Relaxed structures: Sr2OTe

In Sr2OTe, every Sr atom was replaced by Ca or Ba. Each began in the structure of Sr2OTe, and the atoms and the lattice relaxed within its symmetry.

Sr2OTe (P4/nmm), relaxed in r2SCAN-L (VASP):
{"group": "P4/nmm", "origin": 2, "cell": {"a": 4.778, "c": 9.506}, "sites": [["O", "2c", 0.25, 0.25, 0.9175], ["Sr", "2a", 0.25, 0.75, 0], ["Sr", "2c", 0.25, 0.25, 0.6684], ["Te", "2c", 0.25, 0.25, 0.3083]]}

Ca2OTe (P4/nmm), relaxed in r2SCAN-L (VASP):
{"group": "P4/nmm", "origin": 2, "cell": {"a": 4.496, "c": 8.999}, "sites": [["Ca", "2a", 0.25, 0.75, 0], ["Ca", "2c", 0.25, 0.25, 0.6739], ["O", "2c", 0.25, 0.25, 0.9224], ["Te", "2c", 0.25, 0.25, 0.3143]]}
